Relaxed crystal structures

Ba24Co7O36(CO4) (P-4m2), relaxed in r2SCAN+U:
{"group": "P-4m2", "cell": {"a": 10.303, "c": 11.512}, "sites": [["C", "1a", 0, 0, 0], ["Co", "1b", 0.5, 0.5, 0], ["Co", "1c", 0.5, 0.5, 0.5], ["Co", "1d", 0, 0, 0.5], ["Co", "2g", 0, 0.5, -0.0006], ["Co", "2g", 0, 0.5, 0.5014], ["Ba", "4h", 0.2458, 0.2458, 0], ["Ba", "4i", 0.2477, 0.2477, 0.5], ["Ba", "4j", 0.1732, 0, 0.7571], ["Ba", "4k", 0.3239, 0.5, 0.751], ["Ba", "4k", 0.1757, 0.5, 0.2498], ["Ba", "4j", 0.3197, 0, 0.2448], ["O", "8l", 0.2485, 0.2473, 0.2468], ["O", "4j", 0.112, 0, 0.0726], ["O", "4k", 0.3618, 0.5, 0.0943], ["O", "4j", 0.1381, 0, 0.4055], ["O", "4k", 0.3614, 0.5, 0.4062], ["O", "4k", 0.1377, 0.5, 0.9052], ["O", "4j", 0.362, 0, 0.9072], ["O", "4k", 0.137, 0.5, 0.597], ["O", "4j", 0.3616, 0, 0.5932]]}

KBa23Co7O36(NO4) (C2), relaxed in r2SCAN+U:
{"group": "C2", "cell": {"a": 14.63, "b": 14.635, "c": 11.488, "beta": 89.89}, "sites": [["N", "2a", 0, -0.0071, 0], ["Co", "2a", 0, 0.5028, 0], ["Co", "2b", 0, 0.0023, 0.5], ["Co", "2b", 0, 0.4985, 0.5], ["Co", "4c", 0.2535, 0.2505, 0.0014], ["Co", "4c", 0.2481, 0.2499, 0.4992], ["K", "2a", 0, 0.2562, 0], ["Ba", "2a", 0, 0.7474, 0], ["Ba", "4c", 0.2548, -0.0002, 0.0007], ["Ba", "2b", 0, 0.2476, 0.5], ["Ba", "2b", 0, 0.7517, 0.5], ["Ba", "4c", 0.2479, 0.0009, 0.5026], ["Ba", "4c", 0.0873, 0.0903, 0.7608], ["Ba", "4c", 0.9109, 0.9119, 0.7509], ["Ba", "4c", 0.9128, 0.41, 0.7527], ["Ba", "4c", 0.5883, 0.0883, 0.7475], ["Ba", "4c", 0.84, 0.3372, 0.2466], ["Ba", "4c", 0.6621, 0.1621, 0.2515], ["Ba", "4c", 0.1591, 0.1625, 0.2437], ["Ba", "4c", 0.8396, 0.8397, 0.2494], ["O", "4c", 0.0005, 0.2481, 0.2561], ["O", "4c", -0.0004, 0.7523, 0.2526], ["O", "4c", 0.2468, 0.0024, 0.2426], ["O", "4c", 0.7529, -0.0004, 0.2499], ["O", "4c", 0.0575, 0.0464, 0.0666], ["O", "4c", 0.948, 0.9378, 0.0745], ["O", "4c", 0.9283, 0.4375, 0.0945], ["O", "4c", 0.5686, 0.0714, 0.0949], ["O", "4c", 0.0691, 0.0697, 0.4038], ["O", "4c", 0.9309, 0.9333, 0.4058], ["O", "4c", 0.9301, 0.4307, 0.4057], ["O", "4c", 0.5694, 0.0677, 0.4065], ["O", "4c", 0.8116, 0.3226, 0.904], ["O", "4c", 0.6766, 0.184, 0.9029], ["O", "4c", 0.1884, 0.1775, 0.9092], ["O", "4c", 0.8216, 0.8182, 0.9055], ["O", "4c", 0.8188, 0.3173, 0.5987], ["O", "4c", 0.6832, 0.1809, 0.5953], ["O", "4c", 0.1803, 0.1809, 0.5951], ["O", "4c", 0.8167, 0.8201, 0.5924]]}

KBa23Co7O36(NO4) (C2), relaxed in HSE06:
{"group": "C2", "cell": {"a": 14.653, "b": 14.658, "c": 11.466, "beta": 89.83}, "sites": [["N", "2a", 0, -0.0086, 0], ["Co", "2a", 0, 0.5029, 0], ["Co", "2b", 0, 0.0022, 0.5], ["Co", "2b", 0, 0.4987, 0.5], ["Co", "4c", 0.254, 0.2507, 0.0016], ["Co", "4c", 0.2481, 0.25, 0.4996], ["K", "2a", 0, 0.2563, 0], ["Ba", "2a", 0, 0.7477, 0], ["Ba", "4c", 0.2551, -0.0004, 0.0029], ["Ba", "2b", 0, 0.247, 0.5], ["Ba", "2b", 0, 0.752, 0.5], ["Ba", "4c", 0.2474, 0.0015, 0.5067], ["Ba", "4c", 0.0881, 0.0915, 0.7622], ["Ba", "4c", 0.9098, 0.9114, 0.7512], ["Ba", "4c", 0.9119, 0.409, 0.7525], ["Ba", "4c", 0.5891, 0.0894, 0.7474], ["Ba", "4c", 0.841, 0.3384, 0.2473], ["Ba", "4c", 0.661, 0.1615, 0.2511], ["Ba", "4c", 0.159, 0.1622, 0.2456], ["Ba", "4c", 0.8406, 0.8402, 0.25], ["O", "4c", 0.0004, 0.2477, 0.2564], ["O", "4c", -0.0003, 0.7523, 0.2537], ["O", "4c", 0.2466, 0.0032, 0.2371], ["O", "4c", 0.7532, -0.0004, 0.2548], ["O", "4c", 0.057, 0.0443, 0.0658], ["O", "4c", 0.9491, 0.9371, 0.0743], ["O", "4c", 0.9294, 0.4381, 0.0948], ["O", "4c", 0.5683, 0.0707, 0.0945], ["O", "4c", 0.069, 0.069, 0.4047], ["O", "4c", 0.9321, 0.9339, 0.4057], ["O", "4c", 0.9308, 0.4317, 0.4058], ["O", "4c", 0.5684, 0.0671, 0.4061], ["O", "4c", 0.8102, 0.3225, 0.9041], ["O", "4c", 0.6758, 0.1863, 0.9025], ["O", "4c", 0.1896, 0.1773, 0.9107], ["O", "4c", 0.8207, 0.8171, 0.9045], ["O", "4c", 0.8185, 0.3159, 0.5986], ["O", "4c", 0.6839, 0.181, 0.5941], ["O", "4c", 0.181, 0.1821, 0.5958], ["O", "4c", 0.8156, 0.8202, 0.592]]}

RbBa23Co7O36(NO4) (Pm), relaxed in r2SCAN+U:
{"group": "Pm", "cell": {"a": 10.303, "b": 10.327, "c": 11.558, "beta": 89.97}, "sites": [["N", "1a", 0.9965, 0, 0.9982], ["Co", "1b", 0.5001, 0.5, 0], ["Co", "1b", 0.5, 0.5, 0.5003], ["Co", "1a", 0.998, 0, 0.5014], ["Co", "1b", 0.0001, 0.5, -0.0015], ["Co", "1a", 0.5032, 0, 1.0004], ["Co", "1b", -0.001, 0.5, 0.5012], ["Co", "1a", 0.5028, 0, 0.5001], ["Ba", "2c", 0.2556, 0.2517, -0.0001], ["Ba", "2c", 0.7469, 0.2523, 0.0001], ["Ba", "2c", 0.2498, 0.2426, 0.4895], ["Ba", "2c", 0.7516, 0.248, 0.4982], ["Ba", "1a", 0.1775, 0, 0.7545], ["Ba", "1a", 0.8239, 0, 0.7531], ["Ba", "2c", 0.0034, 0.1753, 0.2457], ["Ba", "1b", 0.3229, 0.5, 0.7484], ["Ba", "1b", 0.676, 0.5, 0.7497], ["Ba", "2c", 0.4986, 0.3216, 0.2506], ["Ba", "1b", 0.1735, 0.5, 0.2503], ["Ba", "1b", 0.8238, 0.5, 0.2498], ["Ba", "2c", 0.5002, 0.1764, 0.7498], ["Rb", "1a", 0.3236, 0, 0.2411], ["Ba", "1a", 0.6742, 0, 0.2492], ["Ba", "2c", 0.0004, 0.322, 0.7516], ["O", "2c", 0.2472, 0.2592, 0.2547], ["O", "2c", 0.7543, 0.2464, 0.247], ["O", "2c", 0.2463, 0.2477, 0.7649], ["O", "2c", 0.7534, 0.2495, 0.7561], ["O", "1a", 0.1061, 0, 0.0664], ["O", "1a", 0.8873, 0, 0.0694], ["O", "2c", 0.9955, 0.1095, 0.9277], ["O", "1b", 0.3616, 0.5, 0.0931], ["O", "1b", 0.6381, 0.5, 0.0941], ["O", "2c", 0.5, 0.3624, 0.9059], ["O", "1a", 0.1346, 0, 0.4073], ["O", "1a", 0.86, 0, 0.4066], ["O", "2c", 0.9998, 0.1379, 0.5962], ["O", "1b", 0.362, 0.5, 0.4071], ["O", "1b", 0.6383, 0.5, 0.4058], ["O", "2c", 0.4999, 0.362, 0.5946], ["O", "1b", 0.1383, 0.5, 0.905], ["O", "1b", 0.8624, 0.5, 0.9042], ["O", "2c", 0.5111, 0.1409, 0.0901], ["O", "1a", 0.3614, 0, 0.9116], ["O", "1a", 0.6373, 0, 0.9025], ["O", "2c", -0.0007, 0.3611, 0.0906], ["O", "1b", 0.1353, 0.5, 0.5973], ["O", "1b", 0.8627, 0.5, 0.5975], ["O", "2c", 0.5112, 0.1392, 0.4086], ["O", "1a", 0.3615, 0, 0.5917], ["O", "1a", 0.6377, 0, 0.5984], ["O", "2c", -0.0033, 0.3616, 0.4075]]}

Ba24Co7O36(NO4) (P-4m2), relaxed in r2SCAN+U:
{"group": "P-4m2", "cell": {"a": 10.316, "c": 11.544}, "sites": [["N", "1a", 0, 0, 0], ["Co", "1b", 0.5, 0.5, 0], ["Co", "1c", 0.5, 0.5, 0.5], ["Co", "1d", 0, 0, 0.5], ["Co", "2g", 0, 0.5, 0.9985], ["Co", "2g", 0, 0.5, 0.5008], ["Ba", "4h", 0.2602, 0.2602, 0], ["Ba", "4i", 0.2479, 0.2479, 0.5], ["Ba", "4j", 0.1765, 0, 0.7558], ["Ba", "4k", 0.3261, 0.5, 0.7501], ["Ba", "4k", 0.1766, 0.5, 0.2494], ["Ba", "4j", 0.322, 0, 0.2476], ["O", "8l", 0.2476, 0.245, 0.2472], ["O", "4j", 0.1095, 0, 0.0703], ["O", "4k", 0.3605, 0.5, 0.1013], ["O", "4j", 0.1376, 0, 0.4051], ["O", "4k", 0.361, 0.5, 0.4072], ["O", "4k", 0.1382, 0.5, 0.9046], ["O", "4j", 0.3622, 0, 0.9086], ["O", "4k", 0.1363, 0.5, 0.5968], ["O", "4j", 0.3611, 0, 0.5926]]}
